Relaxed structures from a DFT study of these cases:
- the reaction [C3H8Si]H* + RuO4 → [C3H8Si]ORuO2(OH)* at a full inhibitor layer of (dimethylamino)trimethylsilane (bound by SiMe3(NMe2) + H* → SiC3H9* + C2H7N; 2.8 per nm²), less one molecule per cell, on amorphous SiO2 with 4.1 OH per nm²
- RuO4 adsorbed on a full inhibitor layer of (dimethylamino)trimethylsilane (bound by SiMe3(NMe2) + H* → SiC3H9* + C2H7N; 2.8 per nm²), less one molecule per cell, on amorphous SiO2 with 4.1 OH per nm²
- the reaction O-H* + RuO4 → O-RuO3(OH)* at a full inhibitor layer of (dimethylamino)trimethylsilane (bound by SiMe3(NMe2) + H* → SiC3H9* + C2H7N; 2.8 per nm²), less one molecule per cell, on amorphous SiO2 with 4.1 OH per nm²
- the reaction O-H* + RuO4 → O-RuO3(OH)* at a full inhibitor layer of (dimethylamino)trimethylsilane (bound by SiMe3(NMe2) + H* → SiC3H9* + C2H7N; 2.8 per nm²) on amorphous SiO2 with 4.1 OH per nm²
- RuO4 adsorbed on a full inhibitor layer of (dimethylamino)trimethylsilane (bound by SiMe3(NMe2) + H* → SiC3H9* + C2H7N; 2.8 per nm²) on amorphous SiO2 with 4.1 OH per nm²
- the reaction [C3H8Si]H* + RuO4 → [C3H8Si]ORuO2(OH)* at a full inhibitor layer of (dimethylamino)trimethylsilane (bound by SiMe3(NMe2) + H* → SiC3H9* + C2H7N; 2.8 per nm²) on amorphous SiO2 with 4.1 OH per nm²

They can include metastable forms and reference structures, such as a clean host or a free molecule. Learned potentials proposed many of the starting structures, and made any amorphous part.

A slab (C9H36O64RuSi32), relaxed in r2SCAN+rVV10 with the first 34 atoms held:
142
Lattice="12.0481 0 0 -0.1842 12.0409 0 0 0 27.5" pbc="T T F"
H 6.495 8.504 6
H 1.397 2.37 6.221
H 5.891 4.253 6.189
H 11.44 11.547 6.235
O 0.269 11.591 6.618
O 0.771 2.226 6.933
O 8.161 3.645 7.092
H 10.633 4.226 7.212
Si 6.606 3.958 7.436
Si 6.571 8.685 7.449
Si 0.771 0.764 7.654
O 7.192 10.182 7.743
H 2.94 4.14 7.884
Si 9.444 3.98 8.027
O 5.941 2.668 8.148
O 7.549 7.546 8.092
O 5.076 8.57 8.086
O 2.237 0.405 8.21
O 6.488 5.182 8.481
O 9.145 0.083 8.704
O 11.695 0.874 8.784
O 9.067 5.368 8.81
O 3.884 10.753 8.875
O 9.703 2.679 8.951
Si 7.654 6.183 8.968
Si 7.948 10.878 9
Si 3.326 0.06 9.347
Si 10.2 1.178 9.301
Si 4.285 9.267 9.312
O 8.806 9.659 9.647
O 2.968 8.441 9.835
O 6.863 11.426 10.101
O 5.329 9.28 10.562
O 2.308 11.819 10.685
Si 3.016 4.298 9.327
O 3.06 5.895 9.44
O 4.471 1.158 9.658
Si 5.358 2.51 9.658
O 4.372 3.732 9.994
O 1.793 3.623 10.154
O 7.309 6.464 10.517
Si 2.88 7.015 10.557
O 6.533 2.615 10.772
O 10.34 1.093 10.906
O 1.429 6.77 11.236
Si 9.196 9.475 11.215
O 10.68 10.014 11.491
O 11.726 3.274 11.567
O 4.146 7.033 11.581
O 9.028 3.169 11.729
Si 1.295 3.322 11.668
O 9.017 7.963 11.731
Si 7.102 11.48 11.715
Si 10.438 2.367 11.916
Si 4.987 8.397 11.924
Si 7.591 2.451 11.983
Si 7.681 7.071 11.962
Si 1.988 0.289 12.129
O 7.911 0.87 12.095
O 8.177 10.359 12.09
O 1.957 1.926 12.208
O 0.303 11.825 12.373
O 6.419 7.947 12.525
O 1.699 4.58 12.648
Si 1.186 6.134 12.705
O 5.863 11.259 12.735
Si 11.366 10.635 12.813
O 3.994 9.246 12.88
O 8.02 5.912 13.014
O 11.706 6.177 13.253
O 2.728 11.612 13.257
O 10.695 1.841 13.416
O 0.166 9.393 13.418
O 7.056 2.872 13.455
O 1.925 7.218 13.683
O 10.269 11.294 13.828
Si 3.356 10.278 13.952
Si 1.123 8.484 14.356
Si 5.919 11.344 14.381
Si 10.182 0.733 14.473
O 9.34 4.123 14.486
Si 8.625 5.588 14.476
O 6.112 0.854 14.81
Si 7.27 1.982 14.817
H 4.14 3.451 14.827
H 10.243 4.096 14.832
Si 11.327 6.468 14.824
O 8.672 1.156 14.885
O 9.739 6.72 14.875
O 2.262 9.501 14.882
O 4.519 10.758 14.946
O 7.144 10.518 14.989
H 1.059 2.99 15.064
H 5.034 4.951 15.107
H 2.062 1.542 15.267
O 0.105 7.755 15.404
C 4.473 4.152 15.597
O 11.744 5.094 15.585
O 7.456 5.615 15.584
H 9.626 9.009 15.629
O 11.053 0.788 15.823
C 1.464 2.29 15.795
H 7.333 4.723 15.945
H 3.584 4.599 16.049
O 6.982 2.898 16.121
H 6.613 7.707 16.248
H 2.144 2.848 16.442
H 11.825 4.978 16.549
C 9.358 9.581 16.516
Si 7.55 9.993 16.521
H 9.978 10.479 16.54
Si 0.139 1.467 16.78
H 4.426 1.073 16.879
Si 5.522 3.315 16.885
C 6.471 8.542 16.936
H 5.418 8.835 16.906
H 10.357 3.08 17.132
H 0.996 11.356 17.231
H 9.612 8.973 17.389
H 7.925 0.251 17.463
C 4.684 1.829 17.622
C 7.215 11.372 17.731
C 11.198 2.785 17.775
H 6.147 11.593 17.782
C 0.812 0.122 17.872
H 6.432 5.408 17.893
H 6.687 8.176 17.944
O 11.879 4.028 18.044
H 3.766 2.164 18.113
C 6.026 4.464 18.258
H 5.31 1.367 18.388
H 1.655 0.45 18.484
H -0.135 11.733 18.525
O 2.602 4.585 18.574
H 10.726 2.397 18.688
H 7.537 11.079 18.734
H 6.774 3.99 18.899
H 5.156 4.695 18.876
Ru 1.133 4.359 19.357
H 0.464 2.054 19.505
O 1.093 2.6 19.998
O 0.446 5.365 20.504
